Relaxed structures: Fm-3m Cu(110) on F-43m NbFeSb(110)

3 cells of Cu(110) on 1 of NbFeSb(110), with [1-1-2] along [1-10]; the film is strained by −4.4% and −4.4% in the plane and +4.8% along its normal. The learned potential PET-MAD placed the film on the substrate, for up to three pairs of terminations. DFT then relaxed up to 6 Å on each side of the interface, with the rest of the substrate held and the rest of the film rigid, and the same atoms of each slab alone.

The interface (Cu30Fe11Nb11Sb11), relaxed in r2SCAN+rVV10:
63
Lattice="4.1792 0 0 0 5.9102 0 0 0 48" pbc="T T F"
Sb 4.176 3.039 6.61
Nb 4.178 0.054 6.902
Fe 2.092 1.48 6.963
Nb 2.09 2.962 8.804
Sb 2.09 0.003 8.94
Fe 0 4.489 8.87
Sb 4.178 2.97 10.941
Nb 0.001 0.015 11
Fe 2.089 1.488 11.008
Sb 2.09 0 13.063
Nb 2.09 2.955 13.063
Fe 0 4.433 13.063
Nb 0 0 15.153
Fe 2.09 1.478 15.153
Sb 0 2.955 15.153
Sb 2.09 0 17.242
Nb 2.09 2.955 17.242
Fe 0 4.433 17.242
Nb 0 0 19.332
Fe 2.09 1.478 19.332
Sb 0 2.955 19.332
Sb 2.09 0 21.422
Nb 2.09 2.955 21.422
Fe 0 4.433 21.422
Fe 2.086 1.475 23.517
Sb 4.174 2.952 23.494
Nb 4.176 5.909 23.513
Nb 2.077 2.957 25.573
Fe 4.172 4.442 25.577
Sb 2.085 5.901 25.618
Sb 4.162 2.93 27.566
Fe 2.039 1.398 27.691
Nb 0.009 5.895 27.775
Cu 2.02 5.869 29.667
Cu 3.375 1.931 29.771
Cu 0.604 3.951 29.754
Cu 1.309 1.94 31.016
Cu 4.103 5.882 31.008
Cu 2.688 3.926 31.051
Cu 3.408 1.943 32.344
Cu 0.611 3.914 32.341
Cu 2.008 5.884 32.355
Cu 1.314 1.943 33.664
Cu 2.703 3.913 33.674
Cu 4.093 5.886 33.663
Cu 3.4 1.944 34.978
Cu 0.611 3.918 34.971
Cu 2.002 5.886 34.983
Cu 1.307 1.947 36.3
Cu 2.7 3.917 36.3
Cu 4.093 5.887 36.3
Cu 3.398 1.947 37.6
Cu 0.611 3.917 37.6
Cu 2.005 5.887 37.6
Cu 1.307 1.949 38.898
Cu 2.7 3.919 38.898
Cu 4.093 5.889 38.898
Cu 3.395 1.948 40.235
Cu 0.609 3.918 40.235
Cu 2.002 5.888 40.235
Cu 1.304 1.947 41.467
Cu 2.697 3.917 41.467
Cu 4.09 5.887 41.467

The strained slab of Fm-3m Cu(110) alone (Cu30), relaxed in r2SCAN+rVV10:
30
Lattice="4.1792 0 0 0 5.9102 0 0 0 25.6" pbc="T T F"
Cu 3.373 1.951 6.937
Cu 0.587 3.921 6.936
Cu 1.98 5.891 6.937
Cu 1.283 1.951 8.169
Cu 2.677 3.921 8.168
Cu 4.07 5.891 8.168
Cu 3.373 1.952 9.529
Cu 0.588 3.922 9.528
Cu 1.98 5.892 9.529
Cu 1.284 1.951 10.833
Cu 2.677 3.921 10.833
Cu 4.07 5.891 10.833
Cu 3.374 1.951 12.148
Cu 0.588 3.922 12.148
Cu 1.981 5.891 12.148
Cu 1.284 1.951 13.454
Cu 2.677 3.922 13.454
Cu 4.07 5.891 13.454
Cu 3.375 1.952 14.754
Cu 0.589 3.922 14.754
Cu 1.982 5.892 14.754
Cu 1.284 1.954 16.052
Cu 2.677 3.924 16.052
Cu 4.07 5.894 16.052
Cu 3.372 1.953 17.389
Cu 0.586 3.923 17.389
Cu 1.979 5.893 17.389
Cu 1.281 1.952 18.62
Cu 2.675 3.922 18.62
Cu 4.068 5.892 18.62
